Relaxed structures from a DFT study of a free-standing 0.68 nm thick (11-20) film of Ru (P63/mmc); 5 atomic layers

They can include metastable forms, forms that only their symmetry keeps from distorting, and reference structures, such as a clean host or a free molecule. Many lattices were held, and may come from another functional.

A film (10 Ru atoms), relaxed in PBEsol:
10
Lattice="4.2646 0 0 0 4.6915 0 0 0 20.4" pbc="T T F"
Ru 3.198 0.696 7.644
Ru 1.066 3.996 7.644
Ru 1.066 1.644 8.854
Ru 3.198 3.048 8.854
Ru 3.198 0.744 10.2
Ru 1.066 3.948 10.2
Ru 1.066 1.644 11.546
Ru 3.198 3.048 11.546
Ru 3.198 0.696 12.756
Ru 1.066 3.996 12.756

A film (10 Ru atoms), relaxed in r2SCAN:
10
Lattice="4.2646 0 0 0 4.6915 0 0 0 20.4" pbc="T T F"
Ru 3.198 0.697 7.609
Ru 1.066 3.994 7.609
Ru 1.066 1.645 8.839
Ru 3.198 3.047 8.839
Ru 3.198 0.748 10.2
Ru 1.066 3.943 10.2
Ru 1.066 1.645 11.561
Ru 3.198 3.047 11.561
Ru 3.198 0.697 12.791
Ru 1.066 3.994 12.791

A film (10 Ru atoms, net moment 4.6 μB), relaxed in r2SCAN:
10
Lattice="4.2646 0 0 0 4.6915 0 0 0 20.4" pbc="T T F"
Ru 3.198 0.748 7.597
Ru 1.066 3.943 7.597
Ru 1.066 1.617 8.838
Ru 3.198 3.075 8.838
Ru 3.198 0.775 10.2
Ru 1.066 3.916 10.2
Ru 1.066 1.617 11.562
Ru 3.198 3.075 11.562
Ru 3.198 0.748 12.803
Ru 1.066 3.943 12.803
